Relaxed surfaces of TiW3B4 (Amm2)

Miller indices refer to the conventional cell with roughly a = 6.2 Å, b = 3.2 Å, c = 8.4 Å. A slab's termination, or an adsorbate's site, needn't be the most stable one. Unless it was free, the lattice is the bulk crystal's, which may come from another functional.

A (211) slab (16 B, 4 Ti and 12 W atoms), relaxed in RPBE with the first 16 atoms held:
32
Lattice="4.5344 0 0 2.2595 8.6269 0 0 0 22.039" pbc="T T F"
B 3.404 7.114 6.138
B 2.28 2.783 6.165
B 2.31 8.499 6.394
W 2.28 0.482 6.474
W 3.401 4.795 6.458
B 1.188 4.171 6.588
Ti 5.656 6.525 6.714
W 4.527 2.186 6.795
B 1.077 0.764 8.285
B 2.171 5.087 8.275
W 2.305 2.749 8.467
W 3.435 7.059 8.464
W 3.408 0.154 8.918
Ti 4.514 4.474 8.912
B 4.622 2.155 9.108
B 5.752 6.439 9.08
B 1.058 3.013 10.456
B 2.216 7.313 10.467
W 2.305 4.989 10.627
W 1.182 0.671 10.654
Ti 3.37 2.388 11.018
W 4.535 6.7 11.039
B 4.599 4.373 11.197
B 3.497 0.083 11.285
W 1.177 2.969 12.713
W 2.294 7.226 12.728
B 4.46 0.974 12.795
W 3.452 4.65 13.066
B 5.687 5.261 13.142
Ti 2.259 0.33 13.224
B 3.451 2.393 13.321
B 4.584 6.622 13.388

A (211) slab (16 B, 4 Ti and 12 W atoms), relaxed in RPBE with the first 16 atoms held:
32
Lattice="4.5344 0 0 2.2595 8.6269 0 0 0 22.039" pbc="T T F"
B 4.583 6.621 6.138
B 3.46 2.387 6.195
Ti 2.265 0.329 6.318
B 5.687 5.26 6.405
W 3.451 4.65 6.458
B 4.469 0.968 6.734
W 1.184 2.961 6.821
W 2.298 7.229 6.818
B 3.493 0.076 8.275
B 4.622 4.36 8.303
Ti 3.384 2.394 8.472
W 4.538 6.701 8.466
W 1.175 0.67 8.917
W 2.305 4.98 8.92
B 1.041 3.008 9.108
B 2.207 7.312 9.098
B 4.605 2.149 10.462
B 5.751 6.431 10.499
W 3.399 0.134 10.679
Ti 4.512 4.465 10.66
W 2.306 2.75 11.017
W 3.439 7.057 11.035
B 1.088 0.763 11.198
B 2.215 5.077 11.231
W 4.529 2.168 12.743
Ti 5.659 6.503 12.839
B 1.178 4.152 12.989
W 2.27 0.471 13.055
W 3.396 4.779 13.072
B 2.301 8.482 13.155
B 2.277 2.767 13.351
B 3.401 7.101 13.387

A (211) slab with O added as an adsorbate (32 B, 1 O, 8 Ti and 24 W atoms), relaxed in RPBE with the first 32 atoms held:
65
Lattice="-2.2749 8.6269 0 -9.0688 0 0 0 0 22.039" pbc="T T F"
B -10.199 7.114 6.138
B -5.665 7.114 6.138
B -6.789 2.783 6.165
B -2.255 2.783 6.165
B -11.293 8.499 6.394
B -6.758 8.499 6.394
W -6.788 0.482 6.474
W -2.254 0.482 6.474
W -10.202 4.795 6.458
W -5.667 4.795 6.458
B -7.881 4.171 6.588
B -3.347 4.171 6.588
Ti -7.947 6.525 6.714
Ti -3.413 6.525 6.714
W -9.076 2.186 6.795
W -4.542 2.186 6.795
B -7.992 0.764 8.285
B -3.458 0.764 8.285
B -6.898 5.087 8.275
B -2.364 5.087 8.275
W -6.764 2.749 8.467
W -2.229 2.749 8.467
W -10.168 7.059 8.464
W -5.634 7.059 8.464
W -5.661 0.154 8.918
W -1.126 0.154 8.918
Ti -9.089 4.474 8.912
Ti -4.555 4.474 8.912
B -8.981 2.155 9.108
B -4.447 2.155 9.108
B -7.851 6.439 9.08
B -3.317 6.439 9.08
B -8.011 3.01 10.464
B -3.47 3.016 10.452
B -6.853 7.307 10.463
B -2.32 7.312 10.469
W -6.772 4.978 10.63
W -2.223 4.991 10.624
W -7.886 0.67 10.66
W -3.358 0.672 10.655
Ti -5.695 2.385 11.047
Ti -1.158 2.389 11.015
W -9.066 6.705 11.035
W -4.535 6.693 11.037
B -9.012 4.374 11.178
B -4.467 4.367 11.192
B -5.569 0.083 11.279
B -1.039 0.084 11.284
B -9.192 0.96 12.736
B -4.573 0.954 12.724
W -7.916 2.969 12.739
W -3.345 2.969 12.72
W -6.777 7.22 12.722
W -2.236 7.216 12.729
W -5.593 4.701 13.042
W -10.141 4.635 13.058
Ti -6.801 0.331 13.249
Ti -2.285 0.328 13.222
B -7.906 5.257 13.17
B -3.363 5.264 13.171
B -1.119 2.371 13.32
B -9.019 6.615 13.379
B -4.458 6.636 13.395
B -5.585 2.396 13.455
O -6.67 1.981 14.325

A (211) slab with O added as an adsorbate (32 B, 1 O, 8 Ti and 24 W atoms), relaxed in RPBE with the first 32 atoms held:
65
Lattice="-2.2749 8.6269 0 -9.0688 0 0 0 0 22.039" pbc="T T F"
B -9.02 6.621 6.138
B -4.486 6.621 6.138
B -5.609 2.387 6.195
B -1.074 2.387 6.195
Ti -6.804 0.329 6.318
Ti -2.269 0.329 6.318
B -7.916 5.26 6.405
B -3.382 5.26 6.405
W -10.152 4.65 6.458
W -5.618 4.65 6.458
B -9.134 0.968 6.734
B -4.599 0.968 6.734
W -7.885 2.961 6.821
W -3.35 2.961 6.821
W -6.771 7.229 6.818
W -2.236 7.229 6.818
B -5.576 0.076 8.275
B -1.042 0.076 8.275
B -8.981 4.36 8.303
B -4.447 4.36 8.303
Ti -5.685 2.394 8.472
Ti -1.15 2.394 8.472
W -9.066 6.701 8.466
W -4.531 6.701 8.466
W -7.894 0.67 8.917
W -3.359 0.67 8.917
W -6.764 4.98 8.92
W -2.229 4.98 8.92
B -8.028 3.008 9.108
B -3.494 3.008 9.108
B -6.862 7.312 9.098
B -2.328 7.312 9.098
B -8.997 2.147 10.458
B -4.459 2.153 10.455
B -7.852 6.434 10.511
B -3.319 6.436 10.498
Ti -4.551 4.472 10.65
W -5.676 0.134 10.661
W -1.136 0.138 10.682
Ti -9.089 4.465 10.651
W -2.232 2.748 11.01
W -6.762 2.764 11.019
W -10.169 7.056 11.025
W -5.637 7.046 11.074
B -3.466 0.743 11.229
B -7.975 0.766 11.189
B -2.311 5.077 11.212
B -6.884 5.075 11.281
W -9.08 2.155 12.735
W -4.537 2.224 12.726
B -7.895 4.125 12.837
Ti -3.358 6.52 12.83
B -6.736 8.563 12.84
Ti -7.927 6.517 12.911
W -6.798 0.48 13.042
W -10.208 4.782 13.05
W -2.224 0.485 13.067
B -3.365 4.166 13.05
W -5.659 4.751 13.095
B -11.282 8.49 13.226
B -6.789 2.768 13.342
B -2.262 2.774 13.352
B -10.178 7.116 13.388
B -5.642 7.213 13.536
O -6.394 6.283 14.327

A (211) slab with O added as an adsorbate (32 B, 1 O, 8 Ti and 24 W atoms), relaxed in RPBE with the first 32 atoms held:
65
Lattice="-2.2749 8.6269 0 -9.0688 0 0 0 0 22.039" pbc="T T F"
B -9.02 6.621 6.138
B -4.486 6.621 6.138
B -5.609 2.387 6.195
B -1.074 2.387 6.195
Ti -6.804 0.329 6.318
Ti -2.269 0.329 6.318
B -7.916 5.26 6.405
B -3.382 5.26 6.405
W -10.152 4.65 6.458
W -5.618 4.65 6.458
B -9.134 0.968 6.734
B -4.599 0.968 6.734
W -7.885 2.961 6.821
W -3.35 2.961 6.821
W -6.771 7.229 6.818
W -2.236 7.229 6.818
B -5.576 0.076 8.275
B -1.042 0.076 8.275
B -8.981 4.36 8.303
B -4.447 4.36 8.303
Ti -5.685 2.394 8.472
Ti -1.15 2.394 8.472
W -9.066 6.701 8.466
W -4.531 6.701 8.466
W -7.894 0.67 8.917
W -3.359 0.67 8.917
W -6.764 4.98 8.92
W -2.229 4.98 8.92
B -8.028 3.008 9.108
B -3.494 3.008 9.108
B -6.862 7.312 9.098
B -2.328 7.312 9.098
B -8.997 2.154 10.458
B -4.47 2.152 10.45
B -7.834 6.431 10.502
B -3.324 6.437 10.509
Ti -4.562 4.476 10.645
W -5.665 0.13 10.667
W -1.128 0.138 10.675
Ti -9.079 4.473 10.667
W -6.746 2.764 11.023
W -2.231 2.761 11.013
W -10.163 7.048 11.043
W -5.63 7.027 11.05
B -7.978 0.759 11.198
B -3.443 0.765 11.187
B -6.854 5.066 11.294
B -2.348 5.075 11.258
W -9.067 2.178 12.732
W -4.538 2.168 12.719
B -7.807 4.181 12.839
B -3.297 4.153 12.842
Ti -7.929 6.526 12.847
Ti -3.407 6.532 12.842
W -2.261 0.481 13.046
W -6.795 0.483 13.056
W -10.174 4.787 13.062
B -11.291 8.5 13.147
B -6.773 8.517 13.16
B -6.796 2.747 13.32
B -2.242 2.779 13.341
B -10.192 7.114 13.384
B -5.664 7.183 13.361
W -5.604 4.766 13.527
O -5.408 4.796 15.244
